Relaxed structures: Pm-3m LaAlO3(100) on I-42d CaGeN2(001)

4 cells of LaAlO3(100) on 2 of CaGeN2(001), with [001] along [1-10]; the film is strained by +1.8% and +1.8% in the plane and −1.0% along its normal. The learned potential PET-MAD placed the film on the substrate, for up to three pairs of terminations. DFT then relaxed up to 6 Å on each side of the interface, with the rest of the substrate held and the rest of the film rigid, and the same atoms of each slab alone.

The interface (20 Al, 22 Ca, 22 Ge, 20 La, 44 N and 60 O atoms), relaxed in r2SCAN+rVV10:
188
Lattice="5.4352 5.4352 0 -5.4352 5.4352 0 0 0 51.84" pbc="T T F"
N 0.778 1.96 6.728
N 0.778 7.395 6.728
Ca -2.644 2.735 7.113
Ca -2.644 8.17 7.113
Ge 0.262 0.447 7.402
Ge 0.262 5.882 7.402
N -4.08 4.582 8.114
N 1.355 4.582 8.114
N -1.347 6.315 8.204
N 4.088 6.315 8.204
Ca 0.104 2.784 9.049
Ca 0.104 8.219 9.049
Ge -2.701 5.411 9.072
Ge 2.734 5.411 9.072
N -1.802 4.009 9.892
N 3.634 4.009 9.892
N -3.622 6.72 10.028
N 1.813 6.72 10.028
Ge -2.707 8.123 10.846
Ge 2.728 8.123 10.846
Ca -0.022 5.439 10.853
Ca 5.413 5.439 10.853
N 1.351 3.634 11.695
N 1.351 9.069 11.695
N -1.369 1.785 11.768
N -1.369 7.22 11.768
Ge 0 2.718 12.612
Ca -2.718 5.435 12.612
Ca 2.718 5.435 12.612
Ge 0 8.153 12.612
N 0.928 1.359 13.496
N -0.929 4.076 13.496
N 0.928 6.794 13.496
N -0.929 9.512 13.496
Ge 0 0 14.379
Ca -2.718 2.718 14.379
Ca 2.718 2.718 14.379
Ge 0 5.435 14.379
N -4.076 4.507 15.263
N 1.359 4.507 15.263
N -1.359 6.364 15.263
N 4.076 6.364 15.263
Ca 0 2.718 16.146
Ge -2.718 5.435 16.146
Ge 2.718 5.435 16.146
Ca 0 8.153 16.146
N -1.789 4.076 17.029
N 3.646 4.076 17.029
N -3.646 6.794 17.029
N 1.789 6.794 17.029
Ca 0 0 17.913
Ge -2.718 2.718 17.913
Ge 2.718 2.718 17.913
Ca 0 5.435 17.913
N -1.359 1.789 18.796
N 1.359 3.646 18.796
N -1.359 7.224 18.796
N 1.359 9.081 18.796
Ge 0 2.718 19.679
Ca -2.718 5.435 19.679
Ca 2.718 5.435 19.679
Ge 0 8.153 19.679
N 0.931 1.378 20.571
N -0.912 4.048 20.628
N 0.905 6.781 20.562
N -0.919 9.476 20.581
Ge 5.423 5.432 21.412
Ca 2.657 8.147 21.352
Ge -0.003 5.44 21.497
Ca 2.709 2.769 21.624
N 3.969 6.332 22.146
N -4.05 4.589 22.321
N -1.351 6.331 22.385
N 1.307 4.595 22.498
Ca -0.019 2.651 22.928
Ca 0.035 8.168 23.089
Ge 2.738 5.513 23.271
Ge -2.829 5.641 23.283
N -3.588 7.206 23.867
N 1.871 7.034 24.048
N 3.717 4.093 24.094
N -2.566 4.669 24.796
N -0.784 2.405 25.034
Ge -2.561 2.82 25.028
Ca 0.086 0.093 25.058
Ge -2.574 8.157 25.088
Ca 0.019 5.159 25.169
N -1.492 7.013 26.183
O 1.806 3.709 26.291
O 1.656 8.766 26.549
Al -2.593 5.336 26.631
Al -0.169 2.455 26.807
O -4.213 6.407 26.811
O 1.17 6.221 26.922
Al 0.054 7.902 26.877
O -0.998 9.584 26.894
O -1.097 4.143 27.049
Al 2.783 5.215 26.994
O 3.907 6.643 27.254
O -2.738 5.286 28.612
La -2.703 7.887 28.621
O 0.237 2.597 28.659
O 0.028 7.908 28.692
La 2.699 8.008 28.728
La 0.052 10.706 28.7
O 2.581 4.925 28.751
La 0.044 5.192 28.817
O -1.413 3.785 30.544
O 4.166 6.51 30.479
Al 0.051 2.5 30.576
Al -2.704 5.234 30.571
Al 2.737 5.168 30.591
O -1.28 6.508 30.57
O -3.977 6.646 30.6
O 1.467 6.647 30.584
Al 0.011 7.94 30.585
O -1.393 9.211 30.613
O 1.323 9.364 30.572
O 1.291 3.919 30.711
O 0.023 2.489 32.45
O -2.694 5.207 32.45
La 0.023 5.207 32.45
O 2.741 5.207 32.45
La -2.694 7.924 32.45
O 0.023 7.924 32.45
La 2.741 7.924 32.45
La 0.023 10.642 32.45
Al 0.023 2.489 34.318
O -1.336 3.848 34.318
O 1.382 3.848 34.318
Al -2.694 5.207 34.318
Al 2.741 5.207 34.318
O -4.053 6.566 34.318
O -1.336 6.566 34.318
O 1.382 6.566 34.318
O 4.1 6.566 34.318
Al 0.023 7.924 34.318
O -1.336 9.283 34.318
O 1.382 9.283 34.318
O 0.023 2.489 36.185
O -2.694 5.207 36.185
La 0.023 5.207 36.185
O 2.741 5.207 36.185
La -2.694 7.924 36.185
O 0.023 7.924 36.185
La 2.741 7.924 36.185
La 0.023 10.642 36.185
Al 0.023 2.489 38.053
O -1.336 3.848 38.053
O 1.382 3.848 38.053
Al -2.694 5.207 38.053
Al 2.741 5.207 38.053
O -4.053 6.566 38.053
O -1.336 6.566 38.053
O 1.382 6.566 38.053
O 4.1 6.566 38.053
Al 0.023 7.924 38.053
O -1.336 9.283 38.053
O 1.382 9.283 38.053
O 0.001 2.463 39.918
La 0.028 5.204 39.946
O 2.768 5.227 39.919
O -2.601 5.304 39.922
O -0.077 7.835 39.922
La -2.694 7.926 39.918
La 2.764 7.906 39.88
La -0.011 10.676 39.896
O 1.426 9.239 41.536
O 1.454 3.775 41.694
Al 0.024 2.528 41.816
O -1.3 3.883 41.775
Al -2.716 5.192 41.773
Al 2.7 5.208 41.817
O -4.133 6.481 41.784
O 1.343 6.53 41.77
O 4.047 6.618 41.779
Al 0.039 7.949 41.772
O -1.252 9.365 41.791
O -1.433 6.664 42.018
La 2.72 7.95 43.449
La 0.043 10.632 43.486
O -2.876 4.889 43.635
O 0.347 8.103 43.636
O 0.044 2.375 43.733
La 2.532 2.703 43.726
O 2.84 5.192 43.734
La -0.455 5.706 43.967
O -1.702 6.94 45.126

The strained slab of Pm-3m LaAlO3(100) alone (20 Al, 20 La and 60 O atoms), relaxed in r2SCAN+rVV10:
100
Lattice="5.4352 5.4352 0 -5.4352 5.4352 0 0 0 32" pbc="T T F"
Al 0.05 2.51 6.903
O 1.388 3.848 6.941
O -1.34 4.015 6.863
Al 2.725 5.186 6.903
O -3.881 6.556 6.862
O 1.22 6.575 6.863
O 4.105 6.566 6.87
O -1.321 9.116 6.862
Al -2.831 5.065 7.022
Al 0.17 8.066 7.022
O 1.387 9.283 7.177
O -0.01 2.451 8.719
La 0.068 5.168 8.685
O 2.784 5.245 8.719
O -2.474 5.422 8.728
O -0.188 7.709 8.728
La 2.812 7.859 8.7
La -2.729 7.965 8.685
La -0.037 10.708 8.699
O 1.386 9.284 10.452
Al 0.026 2.486 10.607
O -1.339 3.829 10.582
O 1.386 3.849 10.55
Al -2.664 5.232 10.591
Al 2.749 5.209 10.607
O -4.064 6.559 10.582
O 1.406 6.574 10.582
O 4.106 6.564 10.611
Al 0.003 7.899 10.591
O -1.325 9.299 10.582
O -1.329 6.564 10.747
O 0.028 2.489 12.454
O -2.689 5.207 12.454
La 0.028 5.207 12.454
O 2.746 5.207 12.454
La -2.689 7.924 12.454
O 0.028 7.924 12.454
La 2.746 7.924 12.454
La 0.028 10.642 12.454
Al 0.028 2.489 14.322
O -1.331 3.848 14.322
O 1.387 3.848 14.322
Al -2.689 5.207 14.322
Al 2.746 5.207 14.322
O -4.048 6.565 14.322
O -1.331 6.565 14.322
O 1.387 6.565 14.322
O 4.105 6.565 14.322
Al 0.028 7.924 14.322
O -1.331 9.283 14.322
O 1.387 9.283 14.322
O 0.028 2.489 16.19
O -2.689 5.207 16.19
La 0.028 5.207 16.19
O 2.746 5.207 16.19
La -2.689 7.924 16.19
O 0.028 7.924 16.19
La 2.746 7.924 16.19
La 0.028 10.642 16.19
Al 0.028 2.489 18.058
O -1.331 3.848 18.058
O 1.387 3.848 18.058
Al -2.689 5.207 18.058
Al 2.746 5.207 18.058
O -4.048 6.565 18.058
O -1.331 6.565 18.058
O 1.387 6.565 18.058
O 4.105 6.565 18.058
Al 0.028 7.924 18.058
O -1.331 9.283 18.058
O 1.387 9.283 18.058
O 0.006 2.463 19.922
O 2.773 5.226 19.923
O -2.596 5.304 19.927
O -0.072 7.835 19.927
La -2.689 7.926 19.923
La 2.769 7.905 19.884
La -0.006 10.676 19.9
La 0.033 5.204 19.95
O 1.431 9.239 21.54
O 1.459 3.774 21.699
Al 0.029 2.527 21.82
O -1.295 3.883 21.779
Al -2.711 5.192 21.778
Al 2.705 5.207 21.822
O -4.128 6.481 21.789
O 1.348 6.53 21.775
O 4.052 6.618 21.784
Al 0.043 7.949 21.776
O -1.247 9.364 21.796
O -1.428 6.664 22.023
La 2.725 7.95 23.453
La 0.048 10.632 23.49
O -2.871 4.889 23.64
O 0.352 8.103 23.64
O 0.049 2.375 23.738
La 2.537 2.702 23.731
O 2.845 5.192 23.738
La -0.45 5.706 23.971
O -1.697 6.94 25.131

The interface (20 Al, 22 Ca, 22 Ge, 20 La, 44 N and 60 O atoms), relaxed in r2SCAN+rVV10:
188
Lattice="5.4352 5.4352 0 -5.4352 5.4352 0 0 0 50.4" pbc="T T F"
N 0.778 1.96 6.539
N 0.778 7.395 6.539
Ca -2.644 2.735 6.924
Ca -2.644 8.17 6.924
Ge 0.262 0.447 7.213
Ge 0.262 5.882 7.213
N -4.08 4.582 7.924
N 1.355 4.582 7.924
N -1.347 6.315 8.015
N 4.088 6.315 8.015
Ca 0.104 2.784 8.86
Ge -2.701 5.411 8.883
Ge 2.734 5.411 8.883
Ca 0.104 8.219 8.86
N -1.802 4.009 9.702
N 3.634 4.009 9.702
N -3.622 6.72 9.839
N 1.813 6.72 9.839
Ca -0.022 5.439 10.664
Ca 5.413 5.439 10.664
Ge -2.707 8.123 10.657
Ge 2.728 8.123 10.657
N 1.351 3.634 11.506
N 1.351 9.069 11.506
N -1.369 1.785 11.579
N -1.369 7.22 11.579
Ge 0 2.718 12.423
Ca -2.718 5.435 12.423
Ca 2.718 5.435 12.423
Ge 0 8.153 12.423
N 0.928 1.359 13.307
N -0.929 4.076 13.307
N 0.928 6.794 13.307
N -0.929 9.512 13.307
Ge 0 0 14.19
Ca -2.718 2.718 14.19
Ca 2.718 2.718 14.19
Ge 0 5.435 14.19
N -4.076 4.507 15.073
N 1.359 4.507 15.073
N -1.359 6.364 15.073
N 4.076 6.364 15.073
Ca 0 2.718 15.957
Ge -2.718 5.435 15.957
Ge 2.718 5.435 15.957
Ca 0 8.153 15.957
N -1.789 4.076 16.84
N 3.646 4.076 16.84
N -3.646 6.794 16.84
N 1.789 6.794 16.84
Ca 0 0 17.723
Ge -2.718 2.718 17.723
Ge 2.718 2.718 17.723
Ca 0 5.435 17.723
N -1.359 1.789 18.607
N 1.359 3.646 18.607
N -1.359 7.224 18.607
N 1.359 9.081 18.607
Ge 0 2.718 19.49
Ca -2.718 5.435 19.49
Ca 2.718 5.435 19.49
Ge 0 8.153 19.49
N -0.913 4.089 20.346
N -0.951 9.526 20.298
N 0.879 1.365 20.437
N 0.942 6.805 20.393
Ca 2.693 2.755 21.138
Ge 5.373 5.394 21.26
Ge -0.017 5.451 21.259
Ca -2.73 2.769 21.355
N -1.452 6.434 21.953
N 3.995 6.243 22.172
N -4.211 4.538 22.26
N 1.314 4.531 22.271
Ca 0.031 2.586 22.863
Ge -2.734 5.5 22.954
Ge 2.671 5.436 23.181
Ca -0.006 8.001 23.212
N -1.764 4.046 23.468
N -3.588 6.856 23.954
N 1.852 6.84 24.057
N 3.345 4.237 24.515
Ge -2.458 2.775 24.629
Ca 0.077 5.092 24.677
Ca -5.355 5.459 24.698
Ge -2.464 7.889 24.97
N -0.793 2.221 25.135
N -0.946 6.998 25.233
O -3.767 3.837 25.424
O 2.439 2.565 26.808
O 0.369 5.093 27.011
La 0.285 7.886 27.015
La -2.69 5.238 27.105
La 2.863 5.24 27.064
O 0.079 10.738 27.054
La -0.018 2.461 27.239
O 2.732 7.616 27.204
O -1.264 6.575 28.763
O -1.301 9.26 28.825
O -1.31 3.876 28.864
Al 0.122 5.183 28.919
O 1.462 9.278 28.946
Al 0.092 10.603 28.942
O -3.917 6.516 28.954
Al -2.621 7.914 28.952
Al 2.778 7.874 29.003
O 1.474 3.808 29.085
O 1.43 6.518 29.126
O 4.192 6.538 29.095
La 0.084 2.468 30.846
La -2.616 5.166 30.824
O -0.016 5.162 30.812
La 2.821 5.167 30.819
O -2.537 7.866 30.814
La 0.083 7.885 30.825
O 2.84 7.958 30.838
O 0.091 10.554 30.816
O -1.264 3.812 32.691
O 1.453 3.812 32.691
Al 0.095 5.171 32.691
O -3.982 6.53 32.691
O -1.264 6.53 32.691
O 1.453 6.53 32.691
O 4.171 6.529 32.691
Al -2.623 7.888 32.691
Al 2.812 7.888 32.691
O -1.264 9.247 32.691
O 1.453 9.247 32.691
Al 0.095 10.606 32.691
La 0.095 2.453 34.559
La -2.623 5.171 34.559
O 0.095 5.171 34.559
La 2.812 5.171 34.559
O -2.623 7.888 34.559
La 0.095 7.888 34.559
O 2.812 7.888 34.559
O 0.095 10.606 34.559
O -1.264 3.812 36.427
O 1.453 3.812 36.427
Al 0.095 5.171 36.427
O -3.982 6.53 36.427
O -1.264 6.53 36.427
O 1.453 6.53 36.427
O 4.171 6.529 36.427
Al -2.623 7.888 36.427
Al 2.812 7.888 36.427
O -1.264 9.247 36.427
O 1.453 9.247 36.427
Al 0.095 10.606 36.427
La 0.095 2.453 38.294
La -2.623 5.171 38.294
O 0.095 5.171 38.294
La 2.812 5.171 38.294
O -2.623 7.888 38.294
La 0.095 7.888 38.294
O 2.812 7.888 38.294
O 0.095 10.606 38.294
O -1.261 3.808 39.988
Al -2.62 7.889 40.134
O -1.262 9.244 40.129
Al 0.093 10.602 40.133
O 1.471 3.815 40.157
Al 0.071 5.144 40.151
O -3.98 6.527 40.189
O -1.26 6.545 40.157
O 4.166 6.51 40.158
Al 2.838 7.911 40.151
O 1.436 9.241 40.156
O 1.455 6.527 40.288
O -2.406 2.67 42.007
O -0.124 4.949 42.008
La 2.884 5.103 42.037
O -2.584 7.924 42.02
La 0.023 7.963 42.038
O 0.057 10.565 42.02
La 0.139 2.412 42.051
La -2.666 5.218 42.051
O 1.454 6.53 43.56
Al 0.236 5.313 43.71
Al 2.671 7.748 43.71
O -3.982 6.528 43.81
Al -2.643 7.868 43.836
Al 0.119 10.624 43.836
O 1.294 3.822 43.879
O -1.254 6.371 43.878
O 4.163 6.692 43.878
O -1.264 9.245 43.88
O 1.613 9.237 43.878

The strained slab of Pm-3m LaAlO3(100) alone (20 Al, 20 La and 60 O atoms), relaxed in r2SCAN+rVV10:
100
Lattice="5.4352 5.4352 0 -5.4352 5.4352 0 0 0 32" pbc="T T F"
O -1.595 4.151 6.877
La -0.354 2.907 8.057
La -2.816 5.371 8.243
O -2.523 7.881 8.24
O 0.11 10.511 8.24
O 0.428 5.378 8.354
O 2.612 7.564 8.354
La 2.813 5.178 8.536
La 0.126 7.864 8.504
O -1.371 3.926 9.967
O 1.406 3.772 10.203
Al 0.115 5.202 10.212
O -1.174 6.621 10.197
O 4.219 6.584 10.201
Al -2.661 7.888 10.163
Al 2.788 7.875 10.212
O 1.369 9.164 10.198
O -1.328 9.318 10.212
Al 0.103 10.65 10.164
O -3.902 6.457 10.275
O 1.503 6.487 10.468
La 0.108 2.446 12.048
O -2.526 2.559 12.065
O -0.005 5.082 12.065
La -2.613 5.167 12.075
La 2.839 5.15 12.118
O -2.6 7.911 12.069
La 0.074 7.915 12.103
O 0.078 10.591 12.069
O -1.26 3.814 13.942
O 1.458 3.814 13.942
Al 0.099 5.173 13.942
O -3.978 6.532 13.942
O -1.26 6.532 13.942
O 1.458 6.532 13.942
O 4.175 6.532 13.942
Al -2.619 7.891 13.942
Al 2.816 7.891 13.942
O -1.26 9.249 13.942
O 1.458 9.249 13.942
Al 0.099 10.608 13.942
La 0.099 2.455 15.81
La -2.619 5.173 15.81
O 0.099 5.173 15.81
La 2.816 5.173 15.81
O -2.619 7.891 15.81
La 0.099 7.891 15.81
O 2.816 7.891 15.81
O 0.099 10.608 15.81
O -1.26 3.814 17.677
O 1.458 3.814 17.677
Al 0.099 5.173 17.677
O -3.978 6.532 17.677
O -1.26 6.532 17.677
O 1.458 6.532 17.677
O 4.175 6.532 17.677
Al -2.619 7.891 17.677
Al 2.816 7.891 17.677
O -1.26 9.249 17.677
O 1.458 9.249 17.677
Al 0.099 10.608 17.677
La 0.099 2.455 19.545
La -2.619 5.173 19.545
O 0.099 5.173 19.545
La 2.816 5.173 19.545
O -2.619 7.891 19.545
La 0.099 7.891 19.545
O 2.816 7.891 19.545
O 0.099 10.608 19.545
O -1.256 3.81 21.239
O 1.476 3.818 21.408
Al 0.075 5.147 21.401
O -3.976 6.529 21.44
O -1.255 6.547 21.408
O 4.17 6.513 21.408
Al -2.616 7.891 21.384
Al 2.842 7.914 21.401
O -1.258 9.247 21.379
O 1.44 9.244 21.407
Al 0.098 10.604 21.384
O 1.46 6.529 21.539
La 0.143 2.414 23.302
O -2.401 2.673 23.258
O -0.12 4.951 23.259
La 2.888 5.105 23.288
La -2.662 5.22 23.302
O -2.58 7.927 23.27
La 0.027 7.965 23.288
O 0.061 10.567 23.27
O 1.458 6.532 24.811
Al 0.241 5.315 24.961
Al 2.675 7.75 24.961
O 1.299 3.824 25.13
O -1.249 6.373 25.129
O -3.977 6.53 25.061
O 4.167 6.694 25.129
Al -2.639 7.87 25.086
O -1.259 9.248 25.131
O 1.618 9.239 25.128
Al 0.123 10.627 25.086

The interface (20 Al, 22 Ca, 22 Ge, 20 La, 44 N and 60 O atoms), relaxed in r2SCAN+rVV10:
188
Lattice="5.4352 5.4352 0 -5.4352 5.4352 0 0 0 53.76" pbc="T T F"
N 0.778 1.96 7.426
N 0.778 7.395 7.426
Ca -2.644 2.735 7.811
Ca -2.644 8.17 7.811
Ge 0.262 0.447 8.1
Ge 0.262 5.882 8.1
N -4.08 4.582 8.811
N 1.355 4.582 8.811
N -1.347 6.315 8.902
N 4.088 6.315 8.902
Ca 0.104 2.784 9.747
Ca 0.104 8.219 9.747
Ge -2.701 5.411 9.77
Ge 2.734 5.411 9.77
N -1.802 4.009 10.589
N 3.634 4.009 10.589
N -3.622 6.72 10.726
N 1.813 6.72 10.726
Ge -2.707 8.123 11.544
Ge 2.728 8.123 11.544
Ca -0.022 5.439 11.551
Ca 5.413 5.439 11.551
N 1.351 3.634 12.393
N 1.351 9.069 12.393
N -1.369 1.785 12.466
N -1.369 7.22 12.466
Ge 0 2.718 13.31
Ca -2.718 5.435 13.31
Ca 2.718 5.435 13.31
Ge 0 8.153 13.31
N 0.928 1.359 14.194
N -0.929 4.076 14.194
N 0.928 6.794 14.194
N -0.929 9.512 14.194
Ge 0 0 15.077
Ca -2.718 2.718 15.077
Ca 2.718 2.718 15.077
Ge 0 5.435 15.077
N -4.076 4.507 15.96
N 1.359 4.507 15.96
N -1.359 6.364 15.96
N 4.076 6.364 15.96
Ca 0 2.718 16.844
Ge -2.718 5.435 16.844
Ge 2.718 5.435 16.844
Ca 0 8.153 16.844
N -1.789 4.076 17.727
N 3.646 4.076 17.727
N -3.646 6.794 17.727
N 1.789 6.794 17.727
Ca 0 0 18.61
Ge -2.718 2.718 18.61
Ge 2.718 2.718 18.61
Ca 0 5.435 18.61
N -1.359 1.789 19.494
N 1.359 3.646 19.494
N -1.359 7.224 19.494
N 1.359 9.081 19.494
Ge 0 2.718 20.377
Ca -2.718 5.435 20.377
Ca 2.718 5.435 20.377
Ge 0 8.153 20.377
N 0.943 1.345 21.197
N -0.894 4.043 21.348
N 0.911 6.803 21.256
N -0.924 9.505 21.253
Ge -5.424 5.44 22.1
Ca 2.674 8.143 22.064
Ge 0.058 5.436 22.172
Ca -2.702 8.126 22.201
N -4.058 4.555 23.024
N 1.513 4.601 22.967
N 4.11 6.385 22.995
N -1.297 6.257 23.127
Ca -0.031 2.911 23.754
Ge -2.763 5.535 24.02
Ge 2.733 5.567 23.979
Ca 0.059 8.047 24.026
N -3.545 7.198 24.427
N 1.879 6.96 24.888
N 3.653 4.221 25.013
Ca 0.123 0.22 25.303
N -2.925 4.599 25.608
Ge 2.647 2.841 25.684
N -0.811 2.238 25.77
Ge -2.534 2.795 25.814
N 2.369 2.7 27.391
O 2.508 8.114 27.602
O -0.064 5.298 27.708
La 2.247 5.599 27.736
Ca -2.506 5.579 27.842
La -0.168 2.85 27.946
O 3.964 6.733 29.335
O 1.173 1.278 29.39
Al 2.658 2.759 29.471
O 3.883 4.179 29.505
Al 2.446 8.234 29.506
O -1.571 4.104 29.569
O 1.247 4.073 29.621
Al -0.175 5.531 29.556
O -1.537 6.807 29.573
O 1.27 6.753 29.616
Al 5.272 5.403 29.685
O 1.162 9.554 29.661
La -0.178 8.147 31.349
O 2.566 2.677 31.382
La -2.873 5.474 31.387
O -0.189 5.466 31.41
La 2.551 5.457 31.41
O 2.631 8.097 31.384
La -0.163 2.765 31.461
O 5.215 5.552 31.456
O 1.226 4.123 33.246
O 1.232 9.563 33.232
O 1.16 1.419 33.29
Al 2.565 2.725 33.268
O -1.482 4.054 33.267
O 3.948 4.05 33.261
Al -0.17 5.466 33.278
Al 5.267 5.455 33.292
O -1.558 6.772 33.297
O 1.155 6.848 33.267
O 3.875 6.782 33.333
Al 2.551 8.164 33.266
La -0.165 2.734 35.14
O 2.553 2.734 35.14
La -2.882 5.452 35.14
O -0.165 5.452 35.14
La 2.553 5.452 35.14
O 5.27 5.452 35.14
La -0.165 8.169 35.14
O 2.553 8.169 35.14
O 1.194 1.375 37.008
Al 2.553 2.734 37.008
O -1.524 4.093 37.008
O 1.194 4.093 37.008
O 3.912 4.093 37.008
Al -0.165 5.452 37.008
Al 5.27 5.452 37.008
O -1.524 6.811 37.008
O 1.194 6.811 37.008
O 3.912 6.811 37.008
Al 2.553 8.169 37.008
O 1.194 9.528 37.008
La -0.165 2.734 38.876
O 2.553 2.734 38.876
La -2.882 5.452 38.876
O -0.165 5.452 38.876
La 2.553 5.452 38.876
O 5.27 5.452 38.876
La -0.165 8.169 38.876
O 2.553 8.169 38.876
O 1.194 1.375 40.744
Al 2.553 2.734 40.744
O -1.524 4.093 40.744
O 1.194 4.093 40.744
O 3.912 4.093 40.744
Al -0.165 5.452 40.744
Al 5.27 5.452 40.744
O -1.524 6.811 40.744
O 1.194 6.811 40.744
O 3.912 6.811 40.744
Al 2.553 8.169 40.744
O 1.194 9.528 40.744
La -0.15 2.723 42.644
O 2.588 2.699 42.633
La 2.568 5.441 42.645
O 5.305 5.417 42.633
La -2.903 5.478 42.605
O -0.195 5.478 42.574
La -0.187 8.196 42.606
O 2.524 8.197 42.574
O 1.157 4.13 44.317
O 3.875 6.85 44.318
O 1.23 1.339 44.402
O 3.946 4.059 44.403
Al -0.122 5.409 44.359
Al 2.595 8.127 44.359
Al 2.413 2.875 44.548
Al 5.131 5.594 44.548
O -1.418 6.707 44.572
O 1.146 6.859 44.65
O 1.298 9.423 44.574
O -1.574 4.144 44.653
La -3.134 5.71 46.138
La -0.418 8.429 46.138
O -2.68 7.967 46.352
O 0.038 10.685 46.352

The strained slab of Pm-3m LaAlO3(100) alone (20 Al, 20 La and 60 O atoms), relaxed in r2SCAN+rVV10:
100
Lattice="5.4352 5.4352 0 -5.4352 5.4352 0 0 0 32" pbc="T T F"
O 0.052 5.223 6.635
O 2.768 7.939 6.635
La -0.403 2.959 6.877
La 2.319 5.672 6.88
O 1.131 1.425 8.372
O 1.281 3.982 8.446
O 3.835 4.156 8.359
Al -0.304 5.579 8.441
O 4.009 6.711 8.445
Al 2.412 8.296 8.441
O -1.499 4.055 8.581
O 1.228 6.764 8.588
Al 2.585 2.688 8.652
Al 5.302 5.406 8.652
O -1.565 6.85 8.658
O 1.141 9.556 8.659
La -2.87 5.427 10.349
La -0.19 2.746 10.412
O 2.525 2.757 10.435
O -0.138 5.407 10.353
La 2.527 5.464 10.417
O 5.233 5.467 10.435
La -0.155 8.145 10.355
O 2.585 8.129 10.353
O -1.512 4.068 12.241
O -1.541 6.776 12.249
O 1.169 6.823 12.236
O 1.215 9.533 12.249
O 1.17 1.386 12.272
Al 2.551 2.723 12.277
O 1.202 4.11 12.278
O 3.927 4.064 12.277
Al -0.174 5.445 12.251
Al 5.269 5.44 12.277
O 3.881 6.79 12.279
Al 2.546 8.165 12.25
La -0.17 2.725 14.126
O 2.548 2.725 14.126
La -2.887 5.443 14.126
O -0.17 5.443 14.126
La 2.548 5.443 14.126
O 5.266 5.443 14.126
La -0.17 8.161 14.126
O 2.548 8.161 14.126
O 1.189 1.367 15.993
Al 2.548 2.725 15.993
O -1.528 4.084 15.993
O 1.189 4.084 15.993
O 3.907 4.084 15.993
Al -0.17 5.443 15.993
Al 5.266 5.443 15.993
O -1.528 6.802 15.993
O 1.189 6.802 15.993
O 3.907 6.802 15.993
Al 2.548 8.161 15.993
O 1.189 9.52 15.993
La -0.17 2.725 17.861
O 2.548 2.725 17.861
La -2.887 5.443 17.861
O -0.17 5.443 17.861
La 2.548 5.443 17.861
O 5.266 5.443 17.861
La -0.17 8.161 17.861
O 2.548 8.161 17.861
O 1.189 1.367 19.729
Al 2.548 2.725 19.729
O -1.528 4.084 19.729
O 1.189 4.084 19.729
O 3.907 4.084 19.729
Al -0.17 5.443 19.729
Al 5.266 5.443 19.729
O -1.528 6.802 19.729
O 1.189 6.802 19.729
O 3.907 6.802 19.729
Al 2.548 8.161 19.729
O 1.189 9.52 19.729
La -0.155 2.715 21.629
O 2.583 2.69 21.618
La 2.563 5.433 21.631
O 5.3 5.408 21.618
La -2.908 5.47 21.591
O -0.2 5.469 21.56
La -0.192 8.187 21.592
O 2.52 8.188 21.559
O 1.152 4.122 23.302
Al -0.127 5.4 23.345
O 3.87 6.842 23.303
Al 2.59 8.118 23.344
O 1.225 1.331 23.388
O 3.942 4.05 23.388
Al 2.409 2.866 23.534
Al 5.126 5.585 23.534
O -1.579 4.135 23.638
O -1.423 6.699 23.558
O 1.141 6.85 23.635
O 1.293 9.415 23.559
La -3.139 5.702 25.123
La -0.423 8.42 25.124
O -2.685 7.958 25.338
O 0.033 10.676 25.337
